Relaxed structures: Pmc21 ScAlN2(010) [wurtzite (10-10)] on P42/mnm SnO2(110)

4 cells of ScAlN2(010) on 3 of SnO2(110), with [100] along [1-10]; the film is strained by +1.2% and −2.6% in the plane and +0.9% along its normal. The learned potential PET-MAD placed the film on the substrate, for up to three pairs of terminations. DFT then relaxed up to 6 Å on each side of the interface, with the rest of the substrate held and the rest of the film rigid, and the same atoms of each slab alone.

The interface (32 Al, 64 N, 72 O, 32 Sc and 36 Sn atoms), relaxed in r2SCAN+rVV10:
236
Lattice="0 6.7203 0 -9.6145 0 0 0 0 56" pbc="T T F"
O -6.411 0 6.634
O -3.206 0 6.634
O -0.001 0 6.634
O -8.012 2.111 7.807
O -4.807 2.111 7.807
O -1.602 2.111 7.807
O -8.013 4.6 7.805
O -4.808 4.6 7.805
O -1.603 4.6 7.805
Sn -8.012 6.716 7.8
Sn -4.808 6.716 7.8
Sn -1.603 6.716 7.8
Sn -6.411 3.356 8.07
Sn -3.206 3.356 8.07
Sn -0.001 3.356 8.07
O -9.613 6.716 9.247
O -6.408 6.716 9.247
O -3.203 6.716 9.247
O -6.41 3.359 10.063
O -3.205 3.359 10.063
O -0.001 3.359 10.063
O -8.012 1.313 11.341
O -4.807 1.313 11.341
O -1.602 1.313 11.341
O -8.012 5.403 11.342
O -4.807 5.403 11.342
O -1.603 5.403 11.342
Sn -6.41 6.718 11.294
Sn -3.205 6.718 11.294
Sn 0 6.718 11.294
Sn -8.012 3.358 11.383
Sn -4.808 3.358 11.383
Sn -1.603 3.358 11.383
O -6.41 3.36 12.64
O -3.205 3.36 12.64
O 0 3.36 12.64
O -6.41 0 13.388
O -3.205 0 13.388
O 0 0 13.388
Sn -8.012 0 14.694
Sn -4.807 0 14.694
Sn -1.602 0 14.694
O -8.012 2.054 14.694
O -4.807 2.054 14.694
O -1.602 2.054 14.694
Sn -6.41 3.36 14.694
Sn -3.205 3.36 14.694
Sn 0 3.36 14.694
O -8.012 4.666 14.694
O -4.807 4.666 14.694
O -1.602 4.666 14.694
O -6.41 0 16
O -3.205 0 16
O 0 0 16
O -6.41 3.36 16.748
O -3.205 3.36 16.748
O 0 3.36 16.748
Sn -6.41 0 18.054
Sn -3.205 0 18.054
Sn 0 0 18.054
O -8.012 1.306 18.054
O -4.807 1.306 18.054
O -1.602 1.306 18.054
Sn -8.012 3.36 18.054
Sn -4.807 3.36 18.054
Sn -1.602 3.36 18.054
O -8.012 5.414 18.054
O -4.807 5.414 18.054
O -1.602 5.414 18.054
O -6.41 3.36 19.36
O -3.205 3.36 19.36
O 0 3.36 19.36
O -6.41 0 20.108
O -3.205 0 20.108
O 0 0 20.108
Sn -1.6 0 21.345
Sn -7.953 0 21.439
Sn -4.867 0 21.438
O -8.026 2.06 21.422
O -4.795 2.06 21.424
Sn -6.411 3.36 21.408
Sn -3.207 3.361 21.433
Sn 0 3.361 21.432
O -8.026 4.661 21.422
O -4.795 4.661 21.424
O -1.603 2.052 21.455
O -1.603 4.669 21.455
O -9.596 0 22.696
O -6.41 0 22.741
O -3.214 0 22.68
O -6.418 3.361 23.452
O -3.223 3.362 23.531
O -0.001 3.362 23.525
Sn -3.205 0.002 24.639
Sn -9.578 0.002 24.663
O -1.596 1.278 24.819
Sn -8.009 3.362 24.812
Sn -4.845 3.362 24.814
O -1.596 5.445 24.819
Sn -1.623 3.362 24.948
O -4.635 1.269 25.327
O -4.634 5.455 25.327
O -8.184 1.278 25.408
O -8.184 5.445 25.408
O -6.436 3.361 26.006
O -9.595 3.362 26.146
Sn -6.316 0.002 26.207
O -3.269 3.362 26.167
Sc -9.109 1.753 27.636
Sc -9.109 4.971 27.636
Sc -3.859 1.735 27.676
Sc -3.859 4.989 27.676
N -6.144 1.468 27.825
N -6.144 5.256 27.826
N -1.529 1.675 27.951
N -1.529 5.049 27.951
Al -6.576 3.362 28.496
N -8.481 3.362 28.74
N -8.602 0.002 28.755
N -3.684 0.002 28.797
Al -1.792 0.002 28.795
Al -1.821 3.362 28.793
Al -6.714 0.002 28.884
N -3.75 3.362 28.868
N -6.168 3.362 30.387
N -1.255 3.362 30.546
Al -9.058 0.002 30.6
N -6.126 0.002 30.598
Al -4.235 0.002 30.589
N -1.319 0.002 30.591
Al -8.982 3.362 30.577
Al -4.289 3.362 30.623
N -8.677 1.681 31.533
N -3.913 1.693 31.544
N -8.677 5.043 31.533
N -3.913 5.031 31.544
Sc -6.53 1.712 31.596
Sc -1.728 1.697 31.611
Sc -6.53 5.013 31.596
Sc -1.728 5.027 31.611
Sc -8.933 1.68 33.68
N -6.3 1.682 33.73
Sc -4.125 1.68 33.68
N -1.492 1.682 33.73
Sc -8.933 5.04 33.68
N -6.3 5.043 33.73
Sc -4.125 5.04 33.68
N -1.492 5.043 33.73
Al -6.638 3.358 34.664
Al -1.831 3.358 34.664
Al -6.638 6.718 34.664
Al -1.831 6.718 34.664
N -8.523 3.359 34.778
N -3.716 3.359 34.778
N -8.523 6.719 34.778
N -3.716 6.719 34.778
N -6.12 0.001 36.454
N -1.313 0.001 36.454
N -6.12 3.361 36.454
N -1.313 3.361 36.454
Al -9.041 3.358 36.569
Al -4.233 3.358 36.569
Al -9.041 6.718 36.569
Al -4.233 6.718 36.569
N -8.705 1.685 37.503
N -3.898 1.685 37.503
N -8.705 5.045 37.503
N -3.898 5.045 37.503
Sc -6.527 1.681 37.553
Sc -1.72 1.681 37.553
Sc -6.527 5.041 37.553
Sc -1.72 5.041 37.553
Sc -8.933 1.68 39.646
Sc -4.125 1.68 39.646
Sc -8.933 5.04 39.646
Sc -4.125 5.04 39.646
N -6.3 1.682 39.696
N -1.492 1.682 39.696
N -6.3 5.043 39.696
N -1.492 5.043 39.696
Al -6.638 3.358 40.63
Al -1.831 3.358 40.63
Al -6.638 6.718 40.63
Al -1.831 6.718 40.63
N -8.523 3.359 40.744
N -3.716 3.359 40.744
N -8.523 6.719 40.744
N -3.716 6.719 40.744
N -6.12 0.001 42.42
N -1.313 0.001 42.42
N -6.12 3.361 42.42
N -1.313 3.361 42.42
Al -9.041 3.358 42.535
Al -4.233 3.358 42.535
Al -9.041 6.718 42.535
Al -4.233 6.718 42.535
N -8.705 1.685 43.469
Sc -6.527 1.681 43.519
N -3.898 1.685 43.469
Sc -1.72 1.681 43.519
N -8.705 5.045 43.469
Sc -6.527 5.041 43.519
N -3.898 5.045 43.469
Sc -1.72 5.041 43.519
Sc -8.928 1.684 45.605
Sc -4.121 1.684 45.605
Sc -8.928 5.044 45.605
Sc -4.121 5.044 45.605
N -6.302 1.684 45.652
N -1.495 1.684 45.652
N -6.302 5.044 45.652
N -1.495 5.044 45.652
Al -6.641 0.004 46.566
Al -1.834 0.004 46.566
Al -6.641 3.364 46.566
Al -1.834 3.364 46.566
N -8.524 0.003 46.682
N -3.716 0.003 46.682
N -8.524 3.363 46.682
N -3.716 3.363 46.682
N -6.112 0.002 48.369
N -1.305 0.002 48.369
N -6.112 3.362 48.369
N -1.305 3.362 48.369
Al -8.994 0.002 48.514
Al -4.186 0.002 48.514
Al -8.994 3.362 48.514
Al -4.186 3.362 48.514
N -8.633 1.681 49.367
Sc -6.555 1.682 49.39
N -3.826 1.681 49.367
Sc -1.748 1.682 49.39
N -8.633 5.041 49.367
Sc -6.555 5.042 49.39
N -3.826 5.041 49.367
Sc -1.748 5.042 49.39

The strained slab of Pmc21 ScAlN2(010) [wurtzite (10-10)] alone (32 Al, 64 N and 32 Sc atoms), relaxed in r2SCAN+rVV10:
128
Lattice="0 6.7203 0 -9.6145 0 0 0 0 35.84" pbc="T T F"
Sc -8.956 1.673 7.119
Sc -4.149 1.673 7.119
Sc -8.956 5.034 7.119
Sc -4.149 5.034 7.119
N -6.217 1.673 7.156
N -1.41 1.673 7.156
N -6.217 5.034 7.156
N -1.41 5.034 7.156
Al -6.591 3.353 8.003
Al -1.784 3.353 8.003
Al -6.591 6.713 8.003
Al -1.784 6.713 8.003
N -8.516 3.353 8.144
N -3.709 3.353 8.144
N -8.516 6.713 8.144
N -3.709 6.713 8.144
N -6.116 3.354 9.831
N -1.309 3.354 9.831
N -6.116 6.714 9.831
N -1.309 6.714 9.831
Al -9.043 3.354 9.951
Al -4.236 3.354 9.951
Al -9.043 6.714 9.951
Al -4.236 6.714 9.951
N -8.695 1.674 10.863
Sc -6.523 1.674 10.911
N -3.888 1.674 10.863
Sc -1.716 1.674 10.911
N -8.695 5.034 10.863
Sc -6.523 5.034 10.911
N -3.888 5.034 10.863
Sc -1.716 5.034 10.911
Sc -8.927 1.671 13
Sc -4.12 1.671 13
Sc -8.927 5.031 13
Sc -4.12 5.031 13
N -6.294 1.673 13.05
N -1.487 1.673 13.05
N -6.294 5.033 13.05
N -1.487 5.033 13.05
Al -6.633 3.349 13.984
Al -1.825 3.349 13.984
Al -6.633 6.709 13.984
Al -1.825 6.709 13.984
N -8.518 3.35 14.098
N -3.71 3.35 14.098
N -8.518 6.71 14.098
N -3.71 6.71 14.098
N -6.114 3.352 15.774
N -1.307 3.352 15.774
N -6.114 6.712 15.774
N -1.307 6.712 15.774
Al -9.035 3.349 15.889
Al -4.228 3.349 15.889
Al -9.035 6.709 15.889
Al -4.228 6.709 15.889
N -8.699 1.675 16.823
N -3.892 1.675 16.823
N -8.699 5.035 16.823
N -3.892 5.035 16.823
Sc -6.521 1.672 16.873
Sc -1.714 1.672 16.873
Sc -6.521 5.032 16.873
Sc -1.714 5.032 16.873
Sc -8.927 1.671 18.966
N -6.294 1.673 19.016
Sc -4.12 1.671 18.966
N -1.487 1.673 19.016
Sc -8.927 5.031 18.966
N -6.294 5.033 19.016
Sc -4.12 5.031 18.966
N -1.487 5.033 19.016
Al -6.633 3.349 19.949
Al -1.825 3.349 19.949
Al -6.633 6.709 19.949
Al -1.825 6.709 19.949
N -8.518 3.35 20.064
N -3.71 3.35 20.064
N -8.518 6.71 20.064
N -3.71 6.71 20.064
N -6.114 3.352 21.74
N -1.307 3.352 21.74
N -6.114 6.712 21.74
N -1.307 6.712 21.74
Al -9.035 3.349 21.855
Al -4.228 3.349 21.855
Al -9.035 6.709 21.855
Al -4.228 6.709 21.855
N -8.699 1.675 22.789
Sc -6.521 1.672 22.839
N -3.892 1.675 22.789
Sc -1.714 1.672 22.839
N -8.699 5.035 22.789
Sc -6.521 5.032 22.839
N -3.892 5.035 22.789
Sc -1.714 5.032 22.839
Sc -8.923 1.675 24.925
Sc -4.115 1.675 24.925
Sc -8.923 5.035 24.925
Sc -4.115 5.035 24.925
N -6.297 1.675 24.972
N -1.489 1.675 24.972
N -6.297 5.035 24.972
N -1.489 5.035 24.972
Al -6.636 3.355 25.886
Al -1.828 3.355 25.886
Al -6.636 6.715 25.886
Al -1.828 6.715 25.886
N -8.518 3.354 26.001
N -3.711 3.354 26.001
N -8.518 6.714 26.001
N -3.711 6.714 26.001
N -6.106 3.353 27.689
N -1.299 3.353 27.689
N -6.106 6.713 27.689
N -1.299 6.713 27.689
Al -8.988 3.352 27.834
Al -4.181 3.352 27.834
Al -8.988 6.713 27.834
Al -4.181 6.713 27.834
N -8.627 1.671 28.687
Sc -6.549 1.673 28.71
N -3.82 1.671 28.687
Sc -1.742 1.673 28.71
N -8.627 5.032 28.687
Sc -6.549 5.033 28.71
N -3.82 5.032 28.687
Sc -1.742 5.033 28.71
